Relaxed surfaces of HgInGaS4 (I-4)

Miller indices refer to the conventional cell with roughly a = 5.7 Å, c = 10.1 Å. A slab's termination, or an adsorbate's site, needn't be the most stable one. Unless it was free, the lattice is the bulk crystal's, which may come from another functional.

A (100) slab (4 Ga, 4 Hg, 4 In and 16 S atoms), relaxed in r2SCAN+rVV10:
28
Lattice="5.646 0 0 0 10.339 0 0 0 25.6914" pbc="T T F"
S 3.775 1.007 6.955
S 1.475 3.858 7.014
Ga 2.796 2.523 8.227
Hg 5.46 0.743 8.558
In 0.334 4.75 8.879
S 4.084 3.663 9.846
S 1.525 1.573 9.996
S 1.371 6.66 9.963
S 4.315 8.886 9.978
In 2.826 10.261 11.329
Ga 5.621 7.766 11.418
Hg 2.859 5.218 11.511
S 4.147 1.48 12.766
S 1.449 8.841 12.798
S 1.374 3.672 12.894
S 4.322 6.649 12.925
Hg 5.61 0.049 14.181
Ga 2.848 2.596 14.274
In 5.643 5.091 14.362
S 1.452 1.491 15.728
S 4.153 3.716 15.714
S 1.298 6.743 15.696
S 4.385 8.832 15.846
In 2.489 9.92 16.812
Hg 3.009 5.912 17.133
Ga 0.027 7.693 17.465
S 4.694 6.177 18.737
S 1.348 9.028 18.677

A (102) slab (6 Ga, 6 Hg, 6 In and 24 S atoms), relaxed in r2SCAN+rVV10 with the first 14 atoms held:
42
Lattice="5.646 0 0 0 15.3102 0 0 0 24.2052" pbc="T T F"
S 1.441 2.881 10.983
S 1.382 10.482 11.032
In 2.823 4.9 11.152
Ga 2.823 8.727 11.152
Hg 2.823 12.555 11.152
S 1.448 6.924 11.316
S 1.375 14.623 11.276
S 4.205 0.745 12.939
S 4.264 8.454 12.889
Hg 0 2.818 13.058
In 0 10.473 13.058
Ga 0 14.3 13.058
S 4.198 4.886 13.182
S 4.271 12.497 13.223
S 2.105 11.103 6.312
S 1.103 7.341 6.777
S 0.946 3.243 7.143
S 1.604 14.621 7.246
In 2.522 9.064 7.542
Ga 2.718 12.745 7.569
Hg 2.711 1.95 7.941
Hg 0.391 6.819 9.009
S 4.232 4.945 9.138
S 4.37 12.488 9.052
Ga 0.032 3.188 9.175
In 0.071 14.583 9.167
S 4.142 8.965 9.348
S 4.358 1.294 9.521
S 1.498 6.326 14.68
S 1.293 14.034 14.881
In 2.814 0.64 15.04
Ga 2.848 4.413 14.982
Hg 2.786 8.457 14.976
S 1.422 10.579 15.137
S 1.403 2.731 15.16
In 5.342 6.22 16.22
Ga 5.475 10.293 16.658
S 3.965 4.462 16.932
S 4.264 0.863 16.962
S 4.409 8.353 17.051
Hg 4.762 13.908 17.1
S 4.635 11.721 17.996

A (100) slab (6 Ga, 6 Hg, 6 In and 24 S atoms), relaxed in r2SCAN+rVV10 with the first 18 atoms held:
42
Lattice="5.646 0 0 0 10.339 0 0 0 31.3374" pbc="T T F"
S 4.198 1.488 12.816
S 1.441 8.851 12.809
S 1.382 3.681 12.882
S 4.271 6.657 12.875
Hg 0 0 14.257
Ga 2.823 2.585 14.257
In 0 5.169 14.257
S 4.264 3.681 15.632
S 1.375 6.657 15.639
S 1.448 1.488 15.698
S 4.205 8.851 15.705
In 2.823 0 17.08
Hg 2.823 5.169 17.08
Ga 0 7.754 17.08
S 4.198 1.488 18.462
S 1.382 3.681 18.528
S 4.271 6.657 18.521
S 1.441 8.851 18.455
S 3.806 1.009 6.95
S 1.513 3.869 7.011
Ga 2.81 2.508 8.225
Hg 5.474 0.728 8.575
In 0.344 4.753 8.861
S 4.114 3.64 9.843
S 1.35 6.682 9.942
S 1.544 1.578 9.999
S 4.296 8.916 9.988
Hg 2.847 5.199 11.429
Ga 5.616 7.798 11.412
In 2.847 10.299 11.384
Hg 5.622 0.029 19.908
Ga 2.853 2.628 19.925
In 5.622 5.13 19.954
S 4.173 3.746 21.349
S 1.279 6.747 21.338
S 1.473 1.513 21.395
S 4.355 8.81 21.494
In 2.479 9.922 22.476
Hg 2.995 5.897 22.762
Ga 0.013 7.678 23.112
S 1.309 9.038 24.326
S 4.663 6.179 24.388
